Relaxed structures from a DFT study of interstitial F in amorphous In-Ga-Zn oxide (In:Ga:Zn = 2:1:2)

They can include metastable forms and reference structures, such as a clean host or a free molecule. Learned potentials proposed many of the starting structures, and made any amorphous part.

A periodic cell (FGa14In28O91Zn28, charge -1), relaxed in r2SCAN:
162
Lattice="12.7228 0 0 0 12.7228 0 0 0 12.7228" pbc="T T T"
O 4.935 9.131 0.109
Ga 4.719 11.094 0.22
Zn 8.931 0.875 0.29
Zn 0.995 6.768 0.269
O 5.249 0.672 0.415
In 8.045 3.702 0.362
Ga 1.924 12.636 0.394
O 12.52 2.563 0.498
O 3.301 3.852 0.479
O 7.764 9.121 0.532
Ga 1.608 2.883 0.633
In 8.528 6.994 0.557
Zn 1.442 9.644 0.651
O 2.942 11.118 0.675
O 7.965 12.014 0.871
O 6.07 3.991 0.952
O 12.444 8.129 1.097
Ga 11.404 12.287 1.105
O 9.22 5.121 1.245
O 2.517 1.388 1.319
O 10.55 10.577 1.281
In 4.653 2.481 1.377
Ga 8.674 10.474 1.434
O 0.468 12.09 1.416
O 6.495 6.769 1.496
O 7.868 1.981 1.729
O 2.342 6.832 1.671
O 10.419 0.827 2.014
Zn 3.039 5.107 1.966
In 5.903 8.783 1.964
O 5.431 10.985 1.989
In 6.494 0.191 2.112
Zn 11.657 2.432 2.185
O 1.451 3.953 2.271
O 9.645 7.618 2.354
Ga 11.495 7.838 2.626
O 1.752 9.58 2.676
Zn 3.575 10.731 2.861
Zn 1.161 0.072 3.107
Ga 2.569 7.952 3.068
O 5.087 1.56 3.232
In 9.833 5.402 3.171
O 8.672 10.28 3.283
O 10.488 3.422 3.423
O 4.308 5.008 3.375
In 6.217 5.858 3.425
O 11.745 6.217 3.423
O 4.222 8.752 3.378
In 8.998 1.829 3.502
O 0.217 1.74 3.624
Zn 10.559 10.819 3.746
O 6.797 8.039 3.765
Ga 1.288 3.234 3.912
Zn 8.684 8.325 3.922
O 11.669 9.12 3.942
O 12.18 11.836 3.937
O 2.807 12.135 3.894
O 7.509 0.295 3.968
Zn 0.637 10.284 4.099
O 8.026 5.27 4.196
Zn 3.501 1.143 4.495
O 2.07 7.1 4.67
Zn 0.202 6.139 4.92
Zn 6.201 1.593 4.953
Zn 3.439 5.519 5.031
O 2.625 2.786 5.082
O 5.88 10.608 5.118
In 7.834 11.287 5.062
O 10.134 1.458 5.223
O 0.314 4.234 5.166
In 12.043 0.698 5.317
In 5.494 8.506 5.34
Zn 11.174 3.415 5.35
O 5.263 6.347 5.44
O 7.682 2.674 5.475
O 9.449 7.686 5.54
O 9.788 10.688 5.63
F 1.346 0.419 5.942
O 4.797 0.714 6.031
Zn 8.274 4.481 5.981
In 11.113 8.842 5.997
O 0.806 10.067 6.029
O 12.566 7.349 6.417
In 1.851 8.343 6.441
In 4.388 11.312 6.368
O 10.12 4.511 6.51
O 3.837 9.119 6.6
Zn 8.816 1.639 6.69
O 2.698 5.176 6.81
In 1.408 3.413 6.938
O 8.056 12.491 6.876
O 12.226 2.371 6.994
Zn 8.291 7.305 6.963
O 11.726 12.405 7.085
In 5.538 5.317 7.219
O 6.701 8.491 7.17
In 1.002 11.653 7.508
O 7.575 5.59 7.556
In 9.949 11.447 7.648
O 5.19 3.375 7.704
O 3.049 11.976 7.764
O 10.743 9.525 7.909
In 4.184 1.426 7.96
Zn 12.614 6.696 8.239
O 5.49 10.947 8.225
O 9.824 1.949 8.327
Ga 6.943 12.087 8.336
In 10.788 3.898 8.366
O 0.069 4.785 8.353
Ga 2.839 6.036 8.45
O 1.748 7.558 8.428
Ga 11.663 1.163 8.475
O 2.423 2.414 8.497
O 4.564 6.63 8.477
In 4.955 8.706 8.563
O 6.189 0.951 8.865
Zn 7.697 9.15 8.861
O 8.989 7.643 8.976
O 8.267 10.976 9.034
O 0.606 0.469 9.065
O 0.542 10.43 9.13
Zn 6.37 3.034 9.157
O 10.714 12.428 9.442
O 8.058 3.684 9.549
Ga 10.453 8.715 9.501
Zn 3.933 11.328 9.61
In 8.263 5.737 9.77
O 2.431 5.097 9.916
O 10.335 5.269 9.913
O 11.976 7.662 9.879
O 3.773 0.53 10.02
O 11.829 2.637 9.965
O 3.507 9.424 9.952
Ga 2.016 1.256 10.078
O 6.41 8.49 10.103
Zn 8.895 2.057 10.155
In 1.39 8.93 10.172
In 0.633 4.106 10.304
In 12.428 11.769 10.585
Zn 9.273 11.799 10.666
O 10.17 9.992 10.823
O 5.377 2.864 10.86
O 7.994 0.52 11.006
In 5.79 0.75 11.07
In 3.8 4.153 11.148
Ga 11.278 6.299 11.077
O 1.928 2.771 11.3
O 5.526 11.322 11.308
O 1.389 0.065 11.426
O 4.431 6.109 11.612
Zn 6.536 9.539 11.638
Zn 3.901 7.931 11.679
Zn 11.361 2.04 11.787
O 0.044 5.528 11.798
O 7.649 5.696 11.776
O 0.221 10.137 11.87
O 9.46 2.543 12.044
O 10.193 7.417 12.027
O 1.992 8.152 11.995
O 11.038 0.022 12.067
In 11.191 9.22 12.49
Zn 5.846 5.689 12.719

A periodic cell (FGa14In28O91Zn28, charge -1), relaxed in HSE06:
162
Lattice="12.7228 0 0 0 12.7228 0 0 0 12.7228" pbc="T T T"
O 4.897 9.028 0.157
Ga 4.635 10.939 0.216
Zn 8.908 0.874 0.283
Zn 0.911 6.788 0.279
In 8.152 3.716 0.404
Ga 1.852 12.568 0.354
O 5.309 0.836 0.457
O 12.522 2.58 0.5
O 7.735 9.132 0.545
O 3.356 3.704 0.557
In 8.555 7.024 0.554
O 2.884 11.068 0.646
Ga 1.62 2.81 0.696
Zn 1.315 9.681 0.698
O 7.955 12.018 0.898
O 6.229 4.103 1.066
O 12.423 8.17 1.109
Ga 11.373 12.256 1.077
O 9.306 5.168 1.213
O 10.515 10.554 1.23
O 2.326 1.25 1.415
Ga 8.661 10.475 1.438
O 0.42 11.946 1.378
In 4.875 2.608 1.465
O 6.537 6.808 1.498
O 2.431 6.862 1.577
O 7.888 2.001 1.737
Zn 3.039 5.092 1.937
O 10.418 0.808 1.994
In 5.927 8.79 2.004
O 5.384 10.971 1.963
In 6.465 0.161 2.101
Zn 11.636 2.419 2.175
O 1.456 3.963 2.273
O 9.639 7.64 2.357
Ga 11.474 7.88 2.64
O 1.742 9.546 2.702
Zn 3.549 10.716 2.889
Zn 1.189 0.151 2.985
Ga 2.587 7.935 3.051
In 9.852 5.409 3.154
O 5.107 1.576 3.257
O 4.329 5.029 3.342
O 8.668 10.286 3.284
O 10.467 3.428 3.403
In 6.237 5.858 3.396
O 11.74 6.254 3.42
O 4.226 8.746 3.373
In 8.995 1.82 3.503
O 0.2 1.762 3.622
O 6.785 8.032 3.791
Zn 10.554 10.834 3.776
O 7.505 0.283 3.939
Ga 1.282 3.24 3.913
Zn 8.672 8.33 3.926
O 12.178 11.852 3.909
O 2.776 12.138 3.879
O 11.661 9.14 3.968
Zn 0.653 10.332 4.114
O 8.045 5.283 4.16
Zn 3.503 1.127 4.503
O 2.086 7.085 4.648
Zn 0.207 6.147 4.913
Zn 6.224 1.592 4.96
Zn 3.463 5.516 5.029
O 2.619 2.789 5.072
O 5.892 10.594 5.128
In 7.826 11.304 5.06
O 10.164 1.46 5.198
O 0.318 4.244 5.162
In 12.06 0.682 5.29
Zn 11.18 3.407 5.328
O 7.72 2.672 5.442
O 5.277 6.322 5.444
In 5.494 8.489 5.366
O 9.425 7.687 5.549
O 9.757 10.69 5.633
F 1.336 0.443 5.942
O 4.816 0.716 6.032
Zn 8.296 4.493 5.952
In 11.086 8.813 5.992
O 0.886 10.086 6.028
O 12.582 7.373 6.404
In 1.869 8.342 6.433
In 4.418 11.308 6.38
O 10.137 4.498 6.502
O 3.846 9.114 6.59
Zn 8.857 1.653 6.678
O 2.706 5.168 6.818
In 1.42 3.413 6.932
O 8.061 12.52 6.861
O 12.238 2.391 7
Zn 8.266 7.314 6.979
O 11.729 12.414 7.064
In 5.543 5.326 7.238
O 6.665 8.477 7.188
O 7.577 5.575 7.54
In 1.015 11.661 7.497
In 9.959 11.451 7.628
O 5.196 3.385 7.709
O 3.058 12.039 7.708
In 4.193 1.44 7.947
O 10.731 9.525 7.879
Zn 12.636 6.711 8.23
O 5.509 10.976 8.212
O 9.845 1.978 8.331
In 10.85 3.897 8.337
Ga 6.951 12.119 8.321
O 0.104 4.798 8.368
O 1.77 7.548 8.421
Ga 11.673 1.168 8.456
O 2.43 2.413 8.485
Ga 2.841 6.009 8.468
O 4.56 6.621 8.493
In 4.917 8.7 8.6
O 6.177 0.952 8.895
Zn 7.669 9.175 8.852
O 0.61 0.471 9.042
O 8.966 7.649 8.969
O 8.274 10.996 8.994
O 0.528 10.433 9.102
Zn 6.334 3.029 9.196
O 10.719 12.43 9.412
Ga 10.439 8.715 9.467
Zn 3.903 11.401 9.528
O 8.016 3.692 9.582
In 8.288 5.723 9.742
O 11.943 7.656 9.844
O 3.449 9.564 9.804
O 2.462 5.065 9.942
O 10.341 5.257 9.874
O 3.775 0.562 10.021
O 11.866 2.645 9.965
Ga 2.012 1.263 10.06
O 6.392 8.518 10.088
In 1.453 8.977 10.144
Zn 8.889 2.079 10.156
In 0.646 4.113 10.321
In 12.418 11.765 10.546
Zn 9.272 11.808 10.632
O 10.136 9.979 10.789
O 5.385 2.857 10.911
O 7.993 0.525 11.014
Ga 11.265 6.303 11.035
In 5.782 0.741 11.118
In 3.766 4.058 11.202
O 1.928 2.76 11.323
O 1.369 0.059 11.388
O 5.521 11.322 11.407
Zn 6.485 9.499 11.651
Zn 11.382 2.032 11.783
O 0.018 5.537 11.78
O 7.706 5.748 11.754
O 4.386 5.968 11.77
O 0.19 10.134 11.822
O 11.04 0.014 12.042
O 9.477 2.542 12.044
O 10.215 7.421 12.025
O 1.912 8.157 11.976
Zn 3.721 7.654 12.179
In 11.173 9.229 12.441
Zn 5.957 5.694 12.689
